Relaxed surfaces of MnN (P4)

Miller indices refer to the conventional cell with roughly a = 9.4 Å, c = 8.3 Å. A slab's termination, or an adsorbate's site, needn't be the most stable one. Unless it was free, the lattice is the bulk crystal's, which may come from another functional.

A (001) slab with H added as an adsorbate (1 H, 39 Mn and 39 N atoms, net moment 4.2 μB), relaxed in RPBE with the first 39 atoms held:
79
Lattice="9.2952 0 0 0.1169 9.3839 0 0 0 20.7003" pbc="T T F"
Mn 0 0 5.921
N 4.648 0 5.923
Mn 2.79 0.93 5.92
N 7.473 0.927 5.941
Mn 5.589 1.877 5.922
N 3.747 2.81 5.906
Mn 8.405 2.797 5.914
N 6.555 3.75 5.915
Mn 1.908 3.772 5.902
N 0.058 4.692 5.909
Mn 4.706 4.692 5.907
N 2.857 5.634 5.915
Mn 7.504 5.612 5.902
Mn 1.007 6.587 5.914
N 5.665 6.574 5.906
Mn 3.823 7.507 5.922
N 1.939 8.457 5.941
Mn 6.622 8.454 5.92
N 0.931 1.831 5.97
N 8.481 7.553 5.97
Mn 4.648 0 8.027
N 2.751 0.915 8.019
Mn 7.405 0.96 8.029
N 5.568 1.896 8.011
Mn 3.722 2.831 8.015
N 8.407 2.751 8.022
Mn 6.551 3.737 8.018
N 1.924 3.784 8.006
Mn 0.058 4.692 8.021
N 4.706 4.692 8.009
Mn 2.861 5.647 8.018
N 7.488 5.6 8.006
N 1.005 6.633 8.022
Mn 5.69 6.553 8.015
N 3.844 7.488 8.011
Mn 2.007 8.424 8.029
N 6.661 8.469 8.019
Mn 0.957 1.885 8.065
Mn 8.455 7.499 8.065
N 4.648 0 10.045
N 7.388 0.964 10.042
N 3.743 2.817 10.048
N 0.058 4.692 10.045
N 5.669 6.567 10.048
N 2.024 8.42 10.042
Mn 2.724 0.909 10.079
Mn 5.646 1.864 10.071
N 1.01 1.982 10.066
Mn 8.437 2.717 10.084
N 6.557 3.744 10.05
Mn 1.936 3.784 10.08
Mn 4.706 4.692 10.085
N 2.855 5.64 10.05
Mn 7.477 5.6 10.08
Mn 0.975 6.667 10.084
N 8.402 7.401 10.066
Mn 3.766 7.52 10.071
Mn 6.688 8.475 10.079
Mn 4.648 0 12.141
Mn 0.963 1.896 12.125
Mn 3.754 2.807 12.147
Mn 0.058 4.692 12.123
Mn 5.658 6.577 12.147
Mn 8.449 7.488 12.125
N 2.786 0.928 12.162
Mn 7.431 0.941 12.159
N 5.608 1.866 12.164
N 8.406 2.798 12.154
N 1.899 3.746 12.161
Mn 6.551 3.747 12.154
N 4.706 4.692 12.165
Mn 2.861 5.637 12.154
N 7.514 5.638 12.161
N 1.006 6.586 12.154
N 3.804 7.518 12.164
Mn 1.981 8.443 12.159
N 6.626 8.456 12.162
N 0 0 12.674
H 0 0 13.707

A (001) slab (39 Mn and 39 N atoms, net moment 3.7 μB), relaxed in RPBE with the first 39 atoms held:
78
Lattice="9.2952 0 0 0.1169 9.3839 0 0 0 20.7003" pbc="T T F"
Mn 0 0 5.921
N 4.648 0 5.923
Mn 2.79 0.93 5.92
N 7.473 0.927 5.941
Mn 5.589 1.877 5.922
N 3.747 2.81 5.906
Mn 8.405 2.797 5.914
N 6.555 3.75 5.915
Mn 1.908 3.772 5.902
N 0.058 4.692 5.909
Mn 4.706 4.692 5.907
N 2.857 5.634 5.915
Mn 7.504 5.612 5.902
Mn 1.007 6.587 5.914
N 5.665 6.574 5.906
Mn 3.823 7.507 5.922
N 1.939 8.457 5.941
Mn 6.622 8.454 5.92
N 0.931 1.831 5.97
N 8.481 7.553 5.97
Mn 4.648 0 8.027
N 2.751 0.915 8.019
Mn 7.405 0.96 8.029
N 5.568 1.896 8.011
Mn 3.722 2.831 8.015
N 8.407 2.751 8.022
Mn 6.551 3.737 8.018
N 1.924 3.784 8.006
Mn 0.058 4.692 8.021
N 4.706 4.692 8.009
Mn 2.861 5.647 8.018
N 7.488 5.6 8.006
N 1.005 6.633 8.022
Mn 5.69 6.553 8.015
N 3.844 7.488 8.011
Mn 2.007 8.424 8.029
N 6.661 8.469 8.019
Mn 0.957 1.885 8.065
Mn 8.455 7.499 8.065
N 4.648 0 10.048
N 7.376 0.968 10.043
N 3.74 2.816 10.049
N 6.554 3.745 10.049
N 0.058 4.692 10.047
N 2.858 5.639 10.049
N 5.672 6.567 10.049
N 2.036 8.416 10.043
Mn 2.721 0.908 10.08
Mn 5.628 1.846 10.08
N 1.01 1.987 10.058
Mn 8.43 2.717 10.086
Mn 1.927 3.771 10.113
Mn 4.706 4.692 10.088
Mn 7.485 5.613 10.113
Mn 0.982 6.667 10.086
N 8.402 7.397 10.058
Mn 3.784 7.538 10.08
Mn 6.691 8.476 10.08
N 2.782 0.931 12.15
Mn 0.905 1.784 12.143
Mn 3.746 2.807 12.146
N 8.406 2.796 12.144
Mn 0.058 4.692 12.124
N 1.006 6.588 12.144
Mn 5.666 6.577 12.146
Mn 8.507 7.6 12.143
N 6.63 8.453 12.15
Mn 4.648 0 12.15
Mn 7.515 0.897 12.168
N 5.601 1.868 12.166
Mn 6.545 3.727 12.167
N 1.903 3.765 12.15
N 4.706 4.692 12.161
N 7.51 5.619 12.15
Mn 2.867 5.657 12.167
N 3.811 7.516 12.166
Mn 1.897 8.487 12.168
N 0 0 12.489

A (001) slab with OH added as an adsorbate (1 H, 39 Mn, 39 N and 1 O atoms, net moment 3.6 μB), relaxed in RPBE with the first 39 atoms held:
80
Lattice="9.2952 0 0 0.1169 9.3839 0 0 0 20.7003" pbc="T T F"
N 0 0 5.692
Mn 4.648 0 6.022
N 2.784 0.929 6.024
Mn 7.519 0.899 6.017
Mn 0.908 1.789 6.045
N 5.601 1.869 6.004
Mn 3.744 2.807 6.018
N 8.407 2.797 6.028
Mn 6.547 3.732 6.002
N 1.898 3.756 6.017
Mn 0.058 4.692 6.033
N 4.706 4.692 6.003
N 7.514 5.628 6.017
Mn 2.865 5.652 6.002
N 1.006 6.587 6.028
Mn 5.668 6.577 6.018
N 3.811 7.515 6.004
Mn 8.504 7.595 6.045
Mn 1.893 8.485 6.017
N 6.628 8.454 6.024
N 4.648 0 8.09
Mn 2.734 0.913 8.098
N 7.374 0.973 8.114
Mn 5.624 1.867 8.095
N 1.008 1.984 8.113
Mn 8.432 2.738 8.095
N 3.741 2.814 8.091
N 6.555 3.744 8.087
Mn 1.92 3.777 8.075
N 0.058 4.692 8.087
Mn 4.706 4.692 8.085
N 2.857 5.64 8.087
Mn 7.492 5.607 8.075
Mn 0.98 6.646 8.095
N 5.671 6.57 8.091
N 8.404 7.4 8.113
Mn 3.788 7.517 8.095
N 2.038 8.411 8.114
Mn 6.678 8.471 8.098
N 2.754 0.909 10.126
Mn 0.946 1.858 10.126
N 5.559 1.906 10.133
N 1.929 3.806 10.128
N 4.703 4.692 10.129
N 7.485 5.582 10.127
N 1.01 6.649 10.122
N 3.851 7.48 10.134
Mn 8.468 7.527 10.12
N 6.661 8.474 10.123
Mn 4.768 9.382 10.144
Mn 7.379 0.984 10.171
N 8.401 2.742 10.2
Mn 3.716 2.834 10.157
Mn 6.545 3.725 10.162
Mn 9.341 4.665 10.186
Mn 2.861 5.665 10.154
Mn 5.693 6.546 10.159
Mn 2.041 8.415 10.154
N 0.938 1.82 12.146
N 4.65 0 12.246
N 7.459 0.906 12.199
Mn 1.921 3.778 12.25
N 6.547 3.757 12.194
N 0.067 4.705 12.245
N 2.856 5.633 12.245
Mn 3.83 7.513 12.25
N 8.481 7.55 12.194
N 1.949 8.46 12.229
Mn 2.792 0.931 12.253
Mn 5.584 1.87 12.252
N 3.743 2.813 12.258
Mn 4.703 4.689 12.258
Mn 7.498 5.614 12.251
Mn 1.012 6.592 12.26
N 5.668 6.566 12.256
Mn 6.619 8.448 12.257
Mn 0.117 9.379 12.269
Mn 8.413 2.788 12.446
O 8.388 2.71 14.316
H 8.778 3.507 14.712

A (001) slab with OH added as an adsorbate (1 H, 39 Mn, 39 N and 1 O atoms, net moment 3.9 μB), relaxed in RPBE with the first 39 atoms held:
80
Lattice="9.2952 0 0 0.1169 9.3839 0 0 0 20.7003" pbc="T T F"
Mn 0 0 5.921
N 4.648 0 5.923
Mn 2.79 0.93 5.92
N 7.473 0.927 5.941
Mn 5.589 1.877 5.922
N 3.747 2.81 5.906
Mn 8.405 2.797 5.914
N 6.555 3.75 5.915
Mn 1.908 3.772 5.902
N 0.058 4.692 5.909
Mn 4.706 4.692 5.907
N 2.857 5.634 5.915
Mn 7.504 5.612 5.902
Mn 1.007 6.587 5.914
N 5.665 6.574 5.906
Mn 3.823 7.507 5.922
N 1.939 8.457 5.941
Mn 6.622 8.454 5.92
N 0.931 1.831 5.97
N 8.481 7.553 5.97
Mn 4.648 0 8.027
N 2.751 0.915 8.019
Mn 7.405 0.96 8.029
N 5.568 1.896 8.011
Mn 3.722 2.831 8.015
N 8.407 2.751 8.022
Mn 6.551 3.737 8.018
N 1.924 3.784 8.006
Mn 0.058 4.692 8.021
N 4.706 4.692 8.009
Mn 2.861 5.647 8.018
N 7.488 5.6 8.006
N 1.005 6.633 8.022
Mn 5.69 6.553 8.015
N 3.844 7.488 8.011
Mn 2.007 8.424 8.029
N 6.661 8.469 8.019
Mn 0.957 1.885 8.065
Mn 8.455 7.499 8.065
N 4.649 0.002 10.046
N 7.376 0.968 10.042
N 1.006 1.982 10.045
N 3.739 2.814 10.048
N 9.35 4.69 10.045
N 5.676 6.566 10.047
N 2.032 8.417 10.042
Mn 2.722 0.911 10.079
Mn 5.63 1.852 10.073
Mn 8.43 2.715 10.082
N 6.556 3.745 10.051
Mn 1.927 3.775 10.14
Mn 4.699 4.692 10.098
N 2.857 5.634 10.134
Mn 7.484 5.609 10.113
Mn 0.987 6.661 10.095
N 8.402 7.392 10.058
Mn 3.778 7.53 10.108
Mn 6.692 8.475 10.079
N 2.78 0.928 12.141
Mn 0.904 1.785 12.148
N 8.405 2.794 12.137
N 1.876 3.714 12.117
N 4.715 4.686 12.12
Mn 9.347 4.681 12.122
N 1.005 6.591 12.126
N 3.817 7.536 12.12
Mn 8.502 7.596 12.145
N 6.628 8.453 12.145
Mn 4.66 0.014 12.152
Mn 7.516 0.896 12.169
N 5.605 1.874 12.167
Mn 3.742 2.802 12.153
Mn 6.542 3.721 12.165
N 7.512 5.623 12.151
Mn 5.672 6.576 12.15
Mn 1.889 8.499 12.152
Mn 2.871 5.669 12.359
N 9.409 9.377 12.488
O 2.912 5.618 14.22
H 2.18 6.121 14.615

A (001) slab (39 Mn and 39 N atoms, net moment 3.8 μB), relaxed in RPBE with the first 39 atoms held:
78
Lattice="9.2952 0 0 0.1169 9.3839 0 0 0 20.7003" pbc="T T F"
N 0 0 5.692
Mn 4.648 0 6.022
N 2.784 0.929 6.024
Mn 7.519 0.899 6.017
Mn 0.908 1.789 6.045
N 5.601 1.869 6.004
Mn 3.744 2.807 6.018
N 8.407 2.797 6.028
Mn 6.547 3.732 6.002
N 1.898 3.756 6.017
Mn 0.058 4.692 6.033
N 4.706 4.692 6.003
N 7.514 5.628 6.017
Mn 2.865 5.652 6.002
N 1.006 6.587 6.028
Mn 5.668 6.577 6.018
N 3.811 7.515 6.004
Mn 8.504 7.595 6.045
Mn 1.893 8.485 6.017
N 6.628 8.454 6.024
N 4.648 0 8.09
Mn 2.734 0.913 8.098
N 7.374 0.973 8.114
Mn 5.624 1.867 8.095
N 1.008 1.984 8.113
Mn 8.432 2.738 8.095
N 3.741 2.814 8.091
N 6.555 3.744 8.087
Mn 1.92 3.777 8.075
N 0.058 4.692 8.087
Mn 4.706 4.692 8.085
N 2.857 5.64 8.087
Mn 7.492 5.607 8.075
Mn 0.98 6.646 8.095
N 5.671 6.57 8.091
N 8.404 7.4 8.113
Mn 3.788 7.517 8.095
N 2.038 8.411 8.114
Mn 6.678 8.471 8.098
Mn 4.647 0 10.148
N 2.752 0.91 10.129
Mn 0.944 1.857 10.122
N 5.561 1.905 10.136
N 8.403 2.736 10.128
N 1.927 3.804 10.131
N 4.706 4.692 10.131
N 7.486 5.581 10.131
N 1.01 6.646 10.127
N 3.851 7.48 10.136
Mn 8.469 7.527 10.122
N 6.661 8.474 10.129
Mn 7.371 0.972 10.155
Mn 3.716 2.832 10.161
Mn 6.55 3.725 10.156
Mn 0.058 4.692 10.165
Mn 2.863 5.66 10.157
Mn 5.697 6.552 10.16
Mn 2.041 8.412 10.154
N 7.467 0.928 12.234
N 0.93 1.831 12.201
N 6.556 3.749 12.25
N 8.483 7.553 12.203
N 1.946 8.456 12.235
N 4.648 0 12.251
Mn 2.79 0.931 12.251
Mn 5.584 1.874 12.251
N 3.743 2.813 12.262
Mn 8.405 2.795 12.255
Mn 1.912 3.775 12.26
N 0.059 4.691 12.257
Mn 4.707 4.692 12.257
N 2.857 5.634 12.251
Mn 7.502 5.609 12.261
Mn 1.009 6.59 12.257
N 5.67 6.571 12.262
Mn 3.829 7.51 12.25
Mn 6.622 8.453 12.251
Mn 0.117 9.383 12.265
